Relaxed structures from a DFT study of BCl3 adsorbed on bare Cu2O(111)

They can include metastable forms and reference structures, such as a clean host or a free molecule. Learned potentials proposed many of the starting structures, and made any amorphous part.

A slab (1 B, 3 Cl, 64 Cu and 32 O atoms), relaxed in r2SCAN+rVV10 with the first 48 atoms held:
100
Lattice="11.9648 0 0 -5.9824 10.3618 0 0 0 30" pbc="T T F"
O 3.5 1.739 5
O 9.482 1.739 5
O 0.509 6.92 5
O 6.491 6.92 5
Cu -1.04 2.603 5.627
Cu 4.942 2.603 5.627
Cu -4.031 7.784 5.627
Cu 1.951 7.784 5.627
Cu 3.378 0.077 5.687
Cu 9.361 0.077 5.687
Cu 2.124 2.662 5.716
Cu 8.107 2.662 5.716
Cu 0.387 5.258 5.687
Cu 6.369 5.258 5.687
Cu -0.867 7.843 5.716
Cu 5.116 7.843 5.716
O 0.505 3.472 6.111
O 6.487 3.472 6.111
O -2.486 8.653 6.111
O 3.496 8.653 6.111
Cu -2.011 4.684 6.224
Cu 3.971 4.684 6.224
Cu -5.002 9.865 6.224
Cu 0.98 9.865 6.224
O -0.15 0.395 7.472
O 5.833 0.395 7.472
O -3.141 5.576 7.472
O 2.841 5.576 7.472
Cu 0.05 3.676 7.914
Cu 6.032 3.676 7.914
Cu -2.941 8.857 7.914
Cu 3.041 8.857 7.914
Cu 1.334 1.229 8.211
Cu 4.325 1.218 8.158
Cu 7.316 1.229 8.211
Cu 10.307 1.218 8.158
Cu -1.658 6.41 8.211
Cu 1.334 6.399 8.158
Cu 4.325 6.41 8.211
Cu 7.316 6.399 8.158
Cu 2.772 3.872 8.253
Cu 8.754 3.872 8.253
Cu -0.219 9.053 8.253
Cu 5.763 9.053 8.253
O 2.842 2.11 8.836
O 8.824 2.11 8.836
O -0.149 7.291 8.836
O 5.833 7.291 8.836
O -0.288 3.805 9.748
O 2.697 8.977 9.738
O -3.294 9.163 9.72
O 5.847 3.716 9.761
Cu 1.279 4.654 10.296
Cu 7.279 4.752 10.339
Cu 4.361 4.595 10.433
Cu -1.739 4.776 10.372
Cu 2.804 7.235 10.37
Cu -3.28 7.452 10.426
Cu -4.825 9.94 10.43
Cu 5.813 2.015 10.509
Cu -0.314 2.094 10.47
Cu 1.227 9.799 10.527
Cu 4.183 9.806 10.488
Cu -1.768 9.922 10.48
Cu 2.769 2.36 10.64
Cu 8.799 1.885 10.659
Cu 5.727 7.123 10.656
Cu -0.332 7.248 10.658
O 2.83 5.478 10.95
O -3.218 5.711 10.996
O 11.623 0.372 11.184
O 5.737 0.309 11.257
Cu 2.609 0.559 12.302
O 8.848 1.643 12.492
O 2.659 2.472 12.467
Cu 8.612 4.631 12.541
O 5.696 6.947 12.486
O -0.593 7.229 12.485
Cu 1.852 5.63 12.568
Cu 7.075 8.114 12.742
Cu -2.068 8.288 12.678
Cu 4.385 3.017 12.805
Cu 4.066 7.742 12.844
Cu 1.052 3.25 12.915
Cu 5.994 5.162 12.86
Cu 1.061 7.907 12.923
Cu 2.735 10.213 12.859
Cu 5.073 0.382 13.002
Cu 0.092 0.589 12.98
Cu 7.371 2.62 12.967
Cu 10.206 2.785 12.982
Cu -0.558 5.46 12.995
O -3.537 9.248 13.368
O 2.612 8.551 13.53
O 5.948 3.505 13.573
O -0.477 3.812 13.701
B -3.511 9.624 14.722
Cl 4.127 0.324 14.996
Cl 0.952 0.497 14.999
Cl -3.575 8.319 15.946

A slab (64 Cu and 32 O atoms), relaxed in r2SCAN+rVV10 with the first 48 atoms held:
96
Lattice="11.9648 0 0 -5.9824 10.3618 0 0 0 26" pbc="T T F"
O 3.5 1.739 5
O 9.482 1.739 5
O 0.509 6.92 5
O 6.491 6.92 5
Cu -1.04 2.603 5.627
Cu 4.942 2.603 5.627
Cu -4.031 7.784 5.627
Cu 1.951 7.784 5.627
Cu 3.378 0.077 5.687
Cu 9.361 0.077 5.687
Cu 2.124 2.662 5.716
Cu 8.107 2.662 5.716
Cu 0.387 5.258 5.687
Cu 6.369 5.258 5.687
Cu -0.867 7.843 5.716
Cu 5.116 7.843 5.716
O 0.505 3.472 6.111
O 6.487 3.472 6.111
O -2.486 8.653 6.111
O 3.496 8.653 6.111
Cu -2.011 4.684 6.224
Cu 3.971 4.684 6.224
Cu -5.002 9.865 6.224
Cu 0.98 9.865 6.224
O -0.15 0.395 7.472
O 5.833 0.395 7.472
O -3.141 5.576 7.472
O 2.841 5.576 7.472
Cu 0.05 3.676 7.914
Cu 6.032 3.676 7.914
Cu -2.941 8.857 7.914
Cu 3.041 8.857 7.914
Cu 1.334 1.229 8.211
Cu 4.325 1.218 8.158
Cu 7.316 1.229 8.211
Cu 10.307 1.218 8.158
Cu -1.658 6.41 8.211
Cu 1.334 6.399 8.158
Cu 4.325 6.41 8.211
Cu 7.316 6.399 8.158
Cu 2.772 3.872 8.253
Cu 8.754 3.872 8.253
Cu -0.219 9.053 8.253
Cu 5.763 9.053 8.253
O 2.842 2.11 8.836
O 8.824 2.11 8.836
O -0.149 7.291 8.836
O 5.833 7.291 8.836
O -0.32 3.906 9.717
O 5.652 3.879 9.718
O -3.326 9.062 9.717
O 2.669 9.085 9.717
Cu -0.238 2.125 10.261
Cu 7.228 4.714 10.264
Cu 2.752 7.307 10.267
Cu -1.749 9.895 10.264
Cu 5.674 2.153 10.384
Cu -1.808 4.775 10.417
Cu 1.195 4.752 10.367
Cu 4.166 4.751 10.414
Cu -3.302 7.336 10.383
Cu -4.811 9.936 10.416
Cu 4.182 9.933 10.369
Cu 1.182 9.957 10.416
Cu 2.494 2.197 10.657
Cu 8.546 2.312 10.659
Cu 5.489 7.371 10.658
Cu -0.433 7.49 10.658
O 5.663 0.445 11.09
O 11.638 0.431 11.084
O 2.67 5.61 11.083
O 8.658 5.628 11.089
Cu 4.286 0.87 12.336
Cu 10.589 1.422 12.329
Cu 7.281 6.038 12.342
Cu 1.607 6.583 12.329
O 1.962 2.421 12.442
O 8.084 2.648 12.446
O 4.962 7.588 12.444
O -0.896 7.828 12.443
Cu 3.411 8.507 12.843
Cu 1.991 0.65 12.926
Cu 8.199 0.855 12.863
Cu 3.57 3.212 12.876
Cu 0.416 3.343 12.854
Cu 6.511 3.524 12.855
Cu 9.629 3.512 12.933
Cu 4.987 5.819 12.932
Cu -0.78 6.039 12.873
Cu 6.568 8.39 12.871
Cu -2.465 8.713 12.851
Cu 0.656 8.685 12.921
O 4.962 4.133 13.549
O -4.013 9.325 13.542
O 2.109 9.549 13.529
O -0.887 4.375 13.55
